Relaxed structures from a DFT study of the aqueous cleavage of the Ge-Ge bond of GeH(GeH3)2-GeH3 (a cluster model of germanium) by OH⁻; 3 further explicit waters

They can include metastable forms and fragments. Learned potentials proposed many of the starting structures.

The reactants' complex (4 Ge, 17 H and 4 O atoms, charge -1, singlet), relaxed in B3LYP-D4 in a continuum of water:
25
pbc="F F F"
Ge -2.404 0.522 0.991
Ge -1.809 -0.574 -1.103
Ge 0.294 0.199 -2.063
Ge -1.753 -2.992 -0.794
O 3.759 1.287 -0.198
O 1.223 -1.451 1.621
O 1.938 1.059 1.662
O 0.457 3.02 0.77
H -2.662 2.028 0.779
H -1.3 0.357 2.052
H -3.7 -0.108 1.55
H -2.93 -0.257 -2.125
H 0.408 1.739 -2.027
H 0.387 -0.243 -3.54
H 1.501 -0.395 -1.312
H -0.732 -3.378 0.296
H -3.137 -3.523 -0.361
H -1.351 -3.713 -2.1
H 3.336 0.869 -0.963
H 1.48 -0.468 1.643
H 0.376 -1.482 1.153
H 3.069 1.199 0.544
H 2.284 1.288 2.537
H 0.243 2.761 -0.138
H 1.023 2.255 1.126

The products' complex (4 Ge, 17 H and 4 O atoms, charge -1, singlet), relaxed in B3LYP-D4 in a continuum of water:
25
pbc="F F F"
Ge 0.92 1.306 -2.169
Ge -0.603 -0.431 -1.349
Ge 0.57 -2.459 -0.624
Ge 2.656 0.466 1.593
O -1.32 -0.994 2.26
O -1.64 0.198 -0.045
O -1.013 2.607 0.751
O -4.213 0.025 -0.416
H 1.716 1.993 -1.04
H 0.141 2.412 -2.921
H 1.945 0.712 -3.165
H -1.513 -0.841 -2.55
H -0.424 -3.63 -0.43
H 1.603 -2.907 -1.686
H 1.325 -2.275 0.707
H 3.304 1.841 1.844
H 3.013 -0.482 2.754
H 3.19 -0.117 0.275
H 1.132 0.626 1.512
H -0.383 -0.873 2.474
H -1.429 -0.54 1.361
H -0.093 2.532 1.041
H -1.248 1.673 0.434
H -4.428 -0.915 -0.327
H -3.208 0.073 -0.285

An intermediate (4 Ge, 17 H and 4 O atoms, charge -1, singlet), relaxed in B3LYP-D4 in a continuum of water:
25
pbc="F F F"
Ge 1.137 -1.144 -2.36
Ge 0.285 0.795 -1.157
Ge 1.995 2.237 -0.183
Ge -1.263 2.564 2.329
O -0.659 0.033 0.243
O 0.879 -1.93 1.365
O -0.929 -3.811 0.267
O -2.593 -1.693 -0.578
H -0.005 -2.122 -2.698
H 2.184 -1.876 -1.499
H 1.809 -0.687 -3.671
H -0.755 1.587 -1.986
H 3.1 2.513 -1.224
H 1.409 3.584 0.281
H 2.627 1.521 1.027
H -0.051 3.093 3.231
H -1.544 3.986 1.648
H -2.37 2.745 3.473
H -0.913 0.741 0.91
H 0.339 -1.18 1.007
H 1.674 -1.935 0.809
H -0.237 -3.248 0.678
H -1.569 -3.153 -0.082
H -1.932 -1.013 -0.286
H -2.62 -1.609 -1.543
